Relaxed structures: AuBa on amorphous ZrO2

The learned potential PET-MAD made the oxide and the electrode by melting and quenching. DFT then relaxed the atoms toward forces of 0.1 eV/Å.

A periodic stack of oxide and electrode (Au15Ba15O84Zr42), relaxed in r2SCAN:
156
Lattice="10.5 0 0 0 10.5 0 0 0 25.822" pbc="T T T"
O 8.608 4.029 0.083
Zr 6.501 5.605 0.134
Zr 8.161 8.775 0.092
O 4.644 9.63 0.058
O 3.779 2.622 0.155
Zr 1.437 5.172 0.198
Zr 3.661 7.891 0.221
O 0.466 0.314 0.331
Zr 7.653 2.101 0.318
Zr 1.881 1.85 0.633
O 8.332 0.189 0.901
O 5.864 1.179 0.87
O 4.786 6.26 0.883
O 6.309 3.736 1.143
O 2.317 6.648 1.444
O 6.605 8.527 1.423
O 1.633 3.7 1.551
O 10.421 5.761 1.583
O 7.843 6.148 1.638
O 9.264 8.537 1.923
O 3.538 0.827 1.968
Zr 4.73 2.818 1.971
Zr 5.367 10.027 2.126
Zr 9.911 0.127 2.196
O 8.591 2.327 2.218
Zr 8.903 4.444 2.26
O 3.92 8.557 2.41
O 1.038 1.444 2.652
O 1.028 9.293 2.713
Zr 0.434 7.321 2.759
O 3.733 4.349 2.982
Zr 3.9 6.422 3.051
Zr 7.524 7.643 3.123
O 5.936 6.317 3.329
O 5.808 1.76 3.433
Zr 2.452 0.005 3.54
Zr 1.698 3.501 3.648
O 10.263 3.932 3.671
O 6.579 9.441 3.726
O 7.544 4.129 3.924
O 9.142 0.427 4.036
O 1.978 6.833 4.067
O 9.364 7.06 4.084
Zr 7.848 2.062 4.239
O 2.947 2.005 4.29
O 4.08 10.211 4.806
Zr 6.287 5.332 5.152
O 4.265 6.145 5.2
Zr 4.667 1.844 5.342
O 7.014 7.402 5.311
O 1.373 10.3 5.357
O 1.905 4.354 5.49
O 6.627 0.975 5.748
Zr 6.488 9.424 5.793
O 5.561 3.577 5.875
O 9.022 2.115 5.95
Zr 2.376 6.268 6.04
Zr 9.959 0.246 6.085
O 8.61 9.256 6.213
Zr 8.87 7.061 6.365
O 7.896 5.296 6.537
O 0.268 6.519 6.654
Zr 3.012 9.901 6.717
O 3.921 1.265 7.075
Ba -0.001 3.889 7.116
O 5.045 9.201 7.079
O 2.631 7.982 7.163
Ba 7.131 2.722 7.827
Au 0.75 0.434 8.457
Au 2.731 5.17 8.886
Au 8.148 8.246 8.994
Ba 4.858 7.765 9.157
Ba 0.862 7.658 9.264
Ba 3.43 2.176 9.385
Au 6.598 0.032 9.994
Au 0.624 4.113 10.603
Au 2.03 10.172 10.829
Au 6.313 2.917 10.911
Ba 9.32 1.205 11.236
Ba 8.278 5.879 11.448
Au 3.188 7.994 12.083
Au 1.919 2.156 12.345
Ba 4.061 4.831 12.759
Ba 5.358 0.166 12.995
Au 7.564 3.348 13.389
Ba 1.364 9.859 14.124
Au 1.764 6.663 14.292
Ba 0.113 3.868 14.488
Au 6.767 5.95 14.522
Au 8.375 0.873 14.559
Au 4.522 7.702 14.636
Au 3.189 2.338 14.858
Ba 6.358 3.233 16.366
Ba 7.189 8.748 16.556
Ba 2.866 6.494 17.429
Ba 2.494 1.925 17.961
O 4.847 2.813 18.515
O 7.534 2.537 18.796
O 7.466 10.23 18.799
Zr 6.052 1.117 19.19
O 2.632 4.302 19.225
O 4.918 6.096 19.152
O 1.102 6.666 19.569
O 7.339 7.732 19.592
O 0.114 2.713 19.842
Zr 4.627 4.283 19.913
Zr 5.129 8.06 19.957
O 0.094 9.773 20.039
O 9.26 4.984 20.055
Zr 0.889 4.732 20.166
O 4.859 10.155 20.199
Zr 8.521 9.427 20.328
Zr 8.53 3.066 20.354
Zr 1.582 8.38 20.557
O 6.67 4.459 20.867
O 8.876 1.042 20.989
O 5.335 2.15 20.983
Zr 7.801 6.239 20.994
O 3.567 7.675 21.185
Zr 0.552 1.088 21.276
O 2.385 2.183 21.374
O 9.207 7.725 21.511
O 2.137 10.184 21.606
Zr 3.914 0.76 21.718
O 6.13 7.232 21.832
O 7.286 9.739 21.909
O 4.155 4.664 21.975
O 1.593 5.018 21.991
O 7.963 2.887 22.461
O 0.225 2.829 22.591
O 1.358 7.568 22.554
Zr 5.888 3.451 22.771
O 8.781 5.453 22.761
Zr 3.208 6.428 22.767
O 10.218 0.094 22.952
Zr 8.185 0.819 23.054
Zr 2.241 3.405 23.167
O 4.798 10.209 23.201
O 4.09 2.344 23.289
Zr 10.047 7.019 23.279
Zr 6.09 8.546 23.387
Zr 9.482 3.788 23.957
O 4.383 7.492 24.068
O 6.437 1.879 24.2
O 6.198 4.723 24.186
O 2.764 5.177 24.387
O 7.348 9.902 24.41
Zr 0.99 9.886 24.471
O 2.504 0.742 24.644
O 9.018 1.851 24.642
O 0.023 5.535 24.586
O 9.801 8.452 24.664
O 7.12 7.332 24.801
Zr 4.659 0.988 24.928
O 1.103 3.21 24.958
O 1.961 8.309 25.141

A periodic stack of oxide and electrode (Au15Ba15O84Zr42), relaxed in r2SCAN:
156
Lattice="10.5 0 0 0 10.5 0 0 0 25.6379" pbc="T T T"
O 2.547 0.728 0.361
O 8.644 2.519 0.398
Zr 3.583 7.689 0.36
O 4.878 9.348 0.524
Zr 8.748 9.51 0.462
O 1.004 3.068 0.611
Zr 6.953 6.059 0.582
Zr 9.694 4.431 0.79
Zr 6.551 2.811 0.989
O 1.948 8.674 0.964
O 10.41 0.336 1.07
O 5.064 6.619 1.252
O 7.309 8.169 1.328
O 3.143 4.406 1.669
O 9.81 8.271 1.659
O 5.291 1.189 1.813
O 0.781 5.374 1.775
O 7.841 0.084 1.868
O 8.562 5.9 2.016
O 6.114 4.615 2.051
Zr 1.003 7.293 2.292
Zr 5.926 9.705 2.322
Zr 1.947 10.461 2.264
Zr 9.267 1.55 2.478
O 3.086 7.105 2.603
O 9.685 3.542 2.702
Zr 1.607 3.443 2.781
Zr 4.383 5.419 2.887
O 7.319 2.445 3.042
O 0.771 1.456 3.177
Zr 8.397 7.629 3.224
O 3.865 9.856 3.161
Zr 7.777 4.453 3.406
O 1.445 9.002 3.745
O 6.38 8.269 3.756
O 3.51 3.491 3.909
Zr 4.162 1.396 4.022
O 10.423 6.977 3.952
O 6.101 0.325 4.221
O 9.124 1.189 4.499
O 5.864 4.895 4.549
O 8.085 6.137 4.58
Zr 3.368 8.196 4.589
O 0.908 3.671 4.744
O 3.699 6.14 4.808
O 8.736 8.804 4.896
O 2.598 0.979 5.232
Zr 7.198 1.778 5.213
Zr 0.528 1.3 5.375
O 8.019 3.664 5.466
Zr 0.169 8.127 5.599
O 5.196 2.443 5.69
Zr 6.752 9.1 5.688
Zr 4.16 4.339 5.774
O 4.702 9.018 5.891
O 2.133 8.126 6.125
Zr 7.174 5.44 6.292
Zr 0.624 4.378 6.529
O 0.261 10.124 6.451
O 7.387 0.346 6.618
O 10.479 6.39 6.773
O 7.03 7.435 6.854
O 0.145 2.442 7.002
O 2.519 4.303 7.006
O 5.395 5.027 7.245
Ba 2.947 10.132 7.59
Ba 9.147 0.9 8.609
Au 8.217 4.467 8.909
Ba 5.166 3.138 9.121
Ba 5.804 7.141 9.097
Ba 10.221 6.915 9.459
Au 5.652 10.464 10.073
Au 1.592 9.315 10.554
Au 3.191 1.09 11.149
Au 7.736 8.88 11.152
Au 9.063 3.398 11.338
Au 5.078 5.125 11.772
Ba 1.867 3.965 12.534
Au 0.975 7.262 12.636
Ba 4.115 8.398 12.61
Ba 6.119 2.017 12.887
Ba 10.267 10.48 12.945
Ba 8.259 6.186 13.162
Au 2.961 0.987 14.015
Au 7.158 9.222 14.053
Au 9.297 3.13 14.171
Au 3.846 3.404 15.273
Au 5.785 7.003 15.36
Au 7.901 1.02 15.489
Au 9.877 5.004 16.185
Ba 4.799 10.12 16.343
Ba 2.444 6.365 16.473
Ba 1.261 2.212 17.043
Ba 6.911 3.939 16.979
Ba 8.46 8.341 17.236
O 2.511 8.067 18.56
O 0.374 10.494 18.616
O 1.556 4.831 18.691
O 3.244 2.537 18.942
O 4.766 9.628 18.937
O 8.008 5.441 19.005
O 4.412 6.004 19.053
O 10.24 7.322 19.093
Zr 10.071 5.369 19.168
O 8.113 10.136 19.155
O 8.471 2.525 19.489
O 6.297 7.736 19.488
Zr 3.292 4.401 19.619
Zr 0.982 8.855 19.633
Zr 3.774 0.827 19.763
Zr 4.03 7.859 19.882
Zr 9.653 0.902 20.012
O 5.698 3.968 20.1
Zr 6.496 5.892 20.241
Zr 6.545 9.636 20.188
O 5.771 1.099 20.261
O 2.422 10.096 20.532
O 0.554 2.134 20.785
Zr 6.99 2.548 20.785
O 10.111 4.88 21.132
O 10.199 9.688 21.099
O 2.56 4.556 21.421
O 2.422 7.7 21.384
O 4.826 9.08 21.484
O 4.935 6.341 21.785
O 8.255 1.024 21.893
O 7.327 8.812 21.902
O 7.57 5.671 22.005
Zr 0.924 3.478 22.189
Zr 2.951 9.642 22.51
O 6.827 3.165 22.712
Zr 9.045 9.515 22.76
Zr 2.883 6.214 22.913
Zr 9.483 5.791 23.042
O 9.79 7.712 23.085
Zr 5.964 5.02 23.306
O 0.997 5.417 23.282
Zr 5.83 8.624 23.389
O 9.734 3.31 23.514
O 1.469 10.426 23.531
O 4.029 4.636 23.605
O 4.626 10.373 23.648
O 1.934 2.696 23.836
O 3.675 8.021 23.803
Zr 8.13 2.077 23.922
O 9.428 0.398 24.317
O 6.129 6.82 24.351
O 7.568 9.191 24.381
Zr 0.863 1.239 24.946
O 6.572 1.385 25.013
O 8.879 5.694 24.999
O 6.594 4.315 25.091
O 2.697 6.074 25.121
Zr 2.837 3.993 25.31
Zr 4.541 0.836 25.445
O 4.439 2.856 25.606
